Relaxed structures: Pm-3m VIr3(110) on Pm-3n Cr3Si(110)

3 cells of VIr3(110) on 2 of Cr3Si(110), with [1-11] along [1-10]; the film is strained by −4.0% and −4.0% in the plane and +2.3% along its normal. The learned potential PET-MAD placed the film on the substrate, for up to three pairs of terminations. DFT then relaxed up to 6 Å on each side of the interface, with the rest of the substrate held and the rest of the film rigid, and the same atoms of each slab alone.

The interface (48 Cr, 45 Ir, 16 Si and 15 V atoms), relaxed in r2SCAN+rVV10:
124
Lattice="0 6.3158 0 -8.9318 0 0 0 0 38.4" pbc="T T F"
Si -6.696 3.178 6.547
Si -2.229 3.178 6.547
Si -8.928 6.297 6.546
Si -4.462 6.297 6.546
Cr -8.928 3.904 7.227
Cr -4.463 3.904 7.227
Cr -6.696 5.572 7.229
Cr -2.23 5.572 7.229
Cr -7.816 1.581 8.059
Cr -5.58 1.579 8.059
Cr -3.35 1.581 8.059
Cr -1.114 1.579 8.059
Cr -6.699 4.001 8.818
Cr -2.233 4.001 8.818
Cr -4.466 5.474 8.816
Cr 0 5.474 8.816
Si -4.465 3.162 9.615
Si 0.001 3.162 9.615
Si -6.699 6.313 9.614
Si -2.233 6.313 9.614
Cr -4.467 0.798 10.394
Cr -0.001 0.798 10.394
Cr -6.699 2.359 10.394
Cr -2.233 2.359 10.394
Cr -7.817 4.736 11.191
Cr -5.582 4.737 11.191
Cr -3.351 4.736 11.191
Cr -1.116 4.737 11.191
Cr -6.699 0.79 11.968
Cr -2.233 0.79 11.968
Cr -4.466 2.368 11.968
Cr 0 2.368 11.968
Si -4.466 0 12.758
Si 0 0 12.758
Si -6.699 3.158 12.758
Si -2.233 3.158 12.758
Cr -0.002 3.953 13.55
Cr -6.695 5.52 13.549
Cr -4.464 3.952 13.558
Cr -2.233 5.52 13.557
Cr -7.817 1.583 14.32
Cr -5.578 1.582 14.341
Cr -3.351 1.583 14.334
Cr -1.119 1.574 14.34
Cr -6.701 3.93 15.135
Cr -2.236 3.924 15.148
Cr -8.922 5.54 15.132
Cr -4.455 5.549 15.142
Si -6.722 0.047 15.887
Si -2.252 0.028 15.922
Si -8.92 3.108 15.902
Si -4.458 3.128 15.934
Cr -8.926 0.795 16.795
Cr -4.445 0.807 16.805
Cr -6.727 2.348 16.795
Cr -2.269 2.341 16.817
Cr -1.066 4.734 17.262
Cr -5.555 4.799 17.262
Cr -7.774 4.709 17.512
Cr -3.305 4.689 17.599
Cr -6.528 0.486 18.277
Cr -0.323 2.644 18.293
Cr -2.011 0.461 18.356
Cr -4.863 2.661 18.364
Ir -8.66 0.418 19.425
Ir -4.225 0.463 19.378
Ir -2.667 2.586 19.429
Ir -7.168 2.598 19.493
Ir -5.698 4.708 19.664
Ir -1.293 4.679 19.662
Ir -2.004 0.505 20.92
Ir -4.913 2.549 20.919
V -3.475 4.695 20.931
V -6.465 0.491 20.968
V -0.462 2.564 20.971
Ir -7.939 4.688 20.994
Ir -8.691 0.484 22.343
Ir -7.167 2.57 22.336
Ir -4.197 0.48 22.361
Ir -2.729 2.58 22.358
Ir -5.693 4.664 22.388
Ir -1.243 4.713 22.387
Ir -6.445 0.475 23.724
Ir -0.483 2.587 23.722
V -7.931 4.686 23.653
Ir -3.466 4.687 23.731
V -1.975 0.481 23.75
V -4.954 2.583 23.752
Ir -8.673 0.479 25.107
Ir -4.208 0.48 25.102
Ir -7.186 2.585 25.102
Ir -2.719 2.584 25.107
Ir -5.696 4.689 25.107
Ir -1.231 4.69 25.102
V -6.441 0.476 26.478
Ir -1.978 0.476 26.479
Ir -4.955 2.582 26.479
V -0.486 2.582 26.478
Ir -7.932 4.687 26.479
V -3.463 4.687 26.478
Ir -8.673 0.482 27.841
Ir -4.21 0.476 27.844
Ir -7.188 2.581 27.844
Ir -2.718 2.588 27.841
Ir -5.695 4.693 27.841
Ir -1.233 4.686 27.844
V -1.972 0.475 29.223
V -4.949 2.58 29.223
V -7.926 4.686 29.223
Ir -6.444 0.477 29.251
Ir -0.489 2.582 29.251
Ir -3.467 4.687 29.251
Ir -4.206 0.482 30.641
Ir -7.183 2.587 30.641
Ir -1.229 4.693 30.641
Ir -8.675 0.477 30.652
Ir -2.721 2.583 30.652
Ir -5.698 4.688 30.652
V -6.436 0.477 31.789
V -0.482 2.582 31.789
V -3.459 4.687 31.789
Ir -1.979 0.476 31.92
Ir -4.956 2.582 31.92
Ir -7.934 4.687 31.92

The strained slab of Pm-3m VIr3(110) alone (45 Ir and 15 V atoms), relaxed in r2SCAN+rVV10:
60
Lattice="0 6.3158 0 -8.9318 0 0 0 0 25.6" pbc="T T F"
Ir -8.636 0.503 6.674
Ir -4.228 0.457 6.674
Ir -7.205 2.562 6.674
Ir -2.682 2.608 6.674
Ir -5.659 4.713 6.674
Ir -1.25 4.667 6.674
V -6.432 0.48 7.875
V -0.477 2.585 7.875
V -3.455 4.69 7.874
Ir -1.966 0.48 7.968
Ir -4.943 2.585 7.968
Ir -7.92 4.691 7.968
Ir -8.669 0.481 9.371
Ir -4.195 0.479 9.371
Ir -7.172 2.584 9.371
Ir -2.714 2.586 9.371
Ir -5.691 4.691 9.371
Ir -1.218 4.69 9.371
V -1.966 0.48 10.681
V -4.943 2.585 10.681
V -7.92 4.691 10.681
Ir -6.432 0.48 10.754
Ir -0.477 2.585 10.754
Ir -3.455 4.691 10.754
Ir -8.664 0.481 12.094
Ir -4.199 0.482 12.089
Ir -7.176 2.587 12.089
Ir -2.709 2.586 12.094
Ir -5.686 4.691 12.094
Ir -1.222 4.692 12.089
V -6.431 0.479 13.465
Ir -1.968 0.479 13.466
Ir -4.945 2.584 13.466
V -0.476 2.584 13.465
Ir -7.922 4.689 13.466
V -3.454 4.689 13.465
Ir -8.663 0.485 14.828
Ir -4.2 0.478 14.831
Ir -7.178 2.583 14.831
Ir -2.708 2.59 14.828
Ir -5.686 4.695 14.828
Ir -1.223 4.688 14.831
Ir -6.434 0.479 16.238
V -1.962 0.477 16.21
V -4.939 2.583 16.21
Ir -0.48 2.584 16.238
V -7.916 4.688 16.21
Ir -3.457 4.69 16.238
Ir -8.666 0.48 17.639
Ir -4.196 0.485 17.628
Ir -7.174 2.59 17.628
Ir -2.711 2.585 17.639
Ir -5.689 4.69 17.639
Ir -1.219 4.695 17.628
V -6.427 0.479 18.776
V -0.472 2.584 18.776
V -3.449 4.689 18.776
Ir -1.969 0.479 18.907
Ir -4.947 2.584 18.907
Ir -7.924 4.689 18.907

The interface (48 Cr, 45 Ir, 16 Si and 15 V atoms), relaxed in r2SCAN+rVV10:
124
Lattice="0 6.3158 0 -8.9318 0 0 0 0 38.4" pbc="T T F"
Si -6.696 3.178 6.564
Si -2.229 3.178 6.564
Si -8.928 6.297 6.563
Si -4.462 6.297 6.563
Cr -8.928 3.904 7.244
Cr -4.463 3.904 7.244
Cr -6.696 5.572 7.246
Cr -2.23 5.572 7.246
Cr -7.816 1.581 8.075
Cr -5.58 1.579 8.076
Cr -3.35 1.581 8.075
Cr -1.114 1.579 8.076
Cr -6.699 4.001 8.835
Cr -2.233 4.001 8.835
Cr -4.466 5.474 8.833
Cr 0 5.474 8.833
Si -4.465 3.162 9.632
Si 0.001 3.162 9.632
Si -6.699 6.313 9.631
Si -2.233 6.313 9.631
Cr -4.467 0.798 10.411
Cr -0.001 0.798 10.411
Cr -6.699 2.359 10.411
Cr -2.233 2.359 10.411
Cr -7.817 4.736 11.208
Cr -5.582 4.737 11.208
Cr -3.351 4.736 11.208
Cr -1.116 4.737 11.208
Cr -6.699 0.79 11.985
Cr -2.233 0.79 11.985
Cr -4.466 2.368 11.985
Cr 0 2.368 11.985
Si -4.466 0 12.774
Si 0 0 12.774
Si -6.699 3.158 12.774
Si -2.233 3.158 12.774
Cr -4.461 3.954 13.566
Cr -0.006 3.955 13.575
Cr -6.705 5.518 13.565
Cr -2.228 5.518 13.574
Cr -7.822 1.581 14.348
Cr -3.344 1.576 14.348
Cr -5.582 1.578 14.356
Cr -1.117 1.578 14.354
Cr -6.702 3.923 15.144
Cr -4.464 5.548 15.145
Cr -2.233 3.925 15.166
Cr -0.002 5.546 15.166
Si -6.726 0.033 15.904
Si -2.25 0.023 15.927
Si -8.919 3.131 15.928
Si -4.441 3.123 15.907
Cr -8.92 0.807 16.826
Cr -4.467 0.813 16.817
Cr -6.703 2.341 16.816
Cr -2.247 2.347 16.828
Cr -5.579 4.74 17.248
Cr -1.112 4.739 17.404
Cr -7.799 4.708 17.561
Cr -3.359 4.753 17.565
Cr -6.46 0.513 18.301
Cr -2.068 0.497 18.328
Cr -4.725 2.638 18.302
Cr -0.185 2.651 18.328
Ir -8.633 0.375 19.353
Ir -2.562 2.753 19.362
V -4.134 0.496 19.622
V -7.06 2.639 19.625
Ir -5.6 4.725 19.566
V -1.134 4.723 19.784
Ir -6.392 0.539 20.918
Ir -1.918 0.553 20.911
Ir -4.805 2.597 20.92
Ir -0.343 2.58 20.91
Ir -7.804 4.736 21.009
Ir -3.392 4.714 21.008
Ir -1.133 4.724 22.34
V -8.579 0.513 22.373
Ir -4.125 0.523 22.351
Ir -7.071 2.611 22.353
V -2.617 2.62 22.372
V -5.598 4.725 22.418
Ir -7.832 4.728 23.734
Ir -3.364 4.722 23.735
Ir -6.34 0.515 23.755
Ir -1.881 0.513 23.754
Ir -4.856 2.619 23.753
Ir -0.383 2.621 23.756
Ir -8.576 0.514 25.127
V -4.108 0.514 25.126
V -7.085 2.619 25.126
Ir -2.622 2.619 25.127
Ir -5.599 4.724 25.127
V -1.13 4.724 25.126
Ir -6.341 0.517 26.499
Ir -1.874 0.516 26.504
Ir -4.852 2.621 26.504
Ir -0.387 2.622 26.499
Ir -7.829 4.726 26.504
Ir -3.364 4.727 26.499
Ir -4.109 0.514 27.839
Ir -7.087 2.62 27.839
Ir -1.132 4.725 27.839
V -8.574 0.512 27.894
V -2.62 2.617 27.894
V -5.597 4.723 27.894
Ir -6.34 0.516 29.213
Ir -1.874 0.514 29.212
Ir -4.852 2.619 29.212
Ir -0.385 2.621 29.213
Ir -7.829 4.725 29.212
Ir -3.362 4.726 29.213
Ir -8.573 0.514 30.57
Ir -2.618 2.62 30.57
Ir -5.596 4.725 30.57
V -4.109 0.51 30.735
V -7.086 2.616 30.735
V -1.132 4.721 30.735
Ir -6.323 0.533 31.897
Ir -1.889 0.491 31.899
Ir -4.866 2.597 31.899
Ir -0.369 2.639 31.897
Ir -7.843 4.702 31.899
Ir -3.346 4.744 31.897

The strained slab of Pm-3m VIr3(110) alone (45 Ir and 15 V atoms), relaxed in r2SCAN+rVV10:
60
Lattice="0 6.3158 0 -8.9318 0 0 0 0 25.6" pbc="T T F"
Ir -8.58 0.504 6.635
Ir -2.626 2.609 6.635
Ir -5.603 4.714 6.635
V -4.114 0.505 6.803
V -7.091 2.611 6.803
V -1.136 4.716 6.803
Ir -6.348 0.501 7.885
Ir -1.878 0.51 7.894
Ir -4.855 2.616 7.894
Ir -0.393 2.607 7.885
Ir -7.833 4.721 7.894
Ir -3.371 4.712 7.885
Ir -4.115 0.503 9.327
Ir -7.092 2.609 9.327
Ir -1.138 4.714 9.327
V -8.579 0.505 9.402
V -2.624 2.611 9.402
V -5.602 4.716 9.402
Ir -6.344 0.509 10.758
Ir -1.883 0.503 10.753
Ir -4.86 2.608 10.753
Ir -0.39 2.614 10.758
Ir -7.837 4.713 10.753
Ir -3.367 4.719 10.758
Ir -8.581 0.504 12.136
V -4.112 0.504 12.136
V -7.09 2.609 12.136
Ir -2.627 2.609 12.136
Ir -5.604 4.715 12.136
V -1.135 4.715 12.136
Ir -6.346 0.507 13.509
Ir -1.879 0.506 13.513
Ir -4.856 2.611 13.513
Ir -0.392 2.612 13.509
Ir -7.834 4.717 13.513
Ir -3.369 4.718 13.509
Ir -4.114 0.505 14.848
Ir -7.091 2.61 14.848
Ir -1.137 4.715 14.848
V -8.579 0.502 14.903
V -2.624 2.608 14.903
V -5.602 4.713 14.903
Ir -6.344 0.506 16.223
Ir -1.879 0.504 16.221
Ir -4.856 2.61 16.221
Ir -0.39 2.611 16.223
Ir -7.834 4.715 16.221
Ir -3.367 4.717 16.223
Ir -8.578 0.505 17.58
Ir -2.623 2.61 17.58
Ir -5.6 4.715 17.58
V -4.114 0.501 17.745
V -7.091 2.606 17.745
V -1.137 4.711 17.745
Ir -6.328 0.523 18.907
Ir -1.893 0.482 18.908
Ir -4.87 2.587 18.908
Ir -0.374 2.629 18.907
Ir -7.848 4.692 18.908
Ir -3.351 4.734 18.907

The interface (48 Cr, 45 Ir, 16 Si and 15 V atoms), relaxed in r2SCAN+rVV10:
124
Lattice="0 6.3158 0 -8.9318 0 0 0 0 38.4" pbc="T T F"
Cr -8.93 3.892 6.567
Cr -4.464 3.892 6.567
Cr -6.694 5.574 6.565
Cr -2.228 5.574 6.565
Cr -7.804 1.575 7.363
Cr -5.597 1.581 7.361
Cr -3.338 1.575 7.363
Cr -1.131 1.581 7.361
Cr -6.701 3.997 7.85
Cr -2.235 3.997 7.85
Cr -4.468 5.474 7.855
Cr -0.002 5.474 7.855
Si -4.466 3.176 8.852
Si 0 3.176 8.852
Si -6.699 6.292 8.855
Si -2.233 6.292 8.855
Cr -4.466 0.798 9.599
Cr 0 0.798 9.599
Cr -6.699 2.358 9.601
Cr -2.233 2.358 9.601
Cr -7.817 4.734 10.376
Cr -5.582 4.735 10.376
Cr -3.351 4.734 10.376
Cr -1.116 4.735 10.376
Cr -6.699 0.804 11.167
Cr -2.234 0.804 11.167
Cr -4.466 2.353 11.168
Cr 0 2.353 11.168
Si -4.466 0 11.95
Si 0 0 11.95
Si -6.699 3.158 11.95
Si -2.233 3.158 11.95
Cr -4.466 3.947 12.74
Cr 0 3.947 12.74
Cr -6.699 5.526 12.74
Cr -2.233 5.526 12.74
Cr -5.583 1.576 13.54
Cr -3.349 1.579 13.547
Cr -1.116 1.582 13.54
Cr -7.816 1.579 13.55
Cr -6.7 3.952 14.324
Cr -2.231 3.956 14.316
Cr -8.931 5.521 14.324
Cr -4.468 5.518 14.316
Si -8.926 3.169 15.107
Si -4.481 3.167 15.103
Si -6.706 6.304 15.107
Si -2.218 6.307 15.103
Cr -8.929 0.801 15.943
Cr -4.453 0.768 15.906
Cr -6.701 2.356 15.943
Cr -2.246 2.39 15.906
Cr -7.815 4.737 16.741
Cr -3.349 4.737 16.685
Cr -1.123 4.713 16.699
Cr -5.576 4.761 16.698
Cr -6.639 0.769 17.415
Cr -2.238 0.843 17.394
Cr -4.461 2.315 17.394
Cr -0.061 2.389 17.415
Si -6.707 3.208 18.308
Si -8.924 6.264 18.308
Si -2.275 3.182 18.365
Si -4.424 6.293 18.364
Ir -4.406 3.967 19.205
Ir -2.296 5.509 19.21
Ir -8.697 3.785 19.486
Ir -6.935 5.692 19.489
Ir -1.156 1.529 19.663
Ir -5.542 1.63 19.664
Ir -7.815 1.58 20.983
V -3.349 1.58 20.995
Ir -1.941 3.661 21.043
Ir -4.758 5.812 21.042
V -6.329 3.67 21.056
V -0.368 5.806 21.055
Ir -8.578 3.691 22.307
Ir -7.051 5.785 22.311
Ir -5.579 1.586 22.379
Ir -1.117 1.574 22.381
Ir -4.096 3.698 22.417
Ir -2.6 5.778 22.414
V -7.814 1.58 23.693
Ir -6.349 3.688 23.737
V -1.849 3.679 23.74
V -4.848 5.797 23.739
Ir -0.349 5.786 23.738
Ir -3.349 1.579 23.763
Ir -5.58 1.58 25.131
Ir -1.116 1.581 25.126
Ir -8.557 3.686 25.131
Ir -4.093 3.687 25.126
Ir -7.07 5.792 25.126
Ir -2.603 5.791 25.131
Ir -7.816 1.578 26.503
V -3.348 1.578 26.502
V -6.325 3.683 26.502
Ir -1.862 3.683 26.503
Ir -4.839 5.789 26.503
V -0.37 5.789 26.502
Ir -5.58 1.584 27.865
Ir -1.117 1.577 27.868
Ir -8.557 3.689 27.865
Ir -4.095 3.683 27.868
Ir -7.072 5.788 27.868
Ir -2.602 5.795 27.865
V -7.81 1.577 29.247
V -1.856 3.682 29.247
V -4.833 5.787 29.247
Ir -3.351 1.579 29.275
Ir -6.328 3.684 29.275
Ir -0.374 5.789 29.275
Ir -5.582 1.579 30.676
Ir -1.113 1.584 30.665
Ir -8.56 3.684 30.676
Ir -4.09 3.689 30.665
Ir -7.068 5.795 30.665
Ir -2.605 5.79 30.676
V -3.344 1.578 31.813
V -6.321 3.684 31.813
V -0.366 5.789 31.813
Ir -7.818 1.578 31.944
Ir -1.863 3.683 31.944
Ir -4.841 5.789 31.944
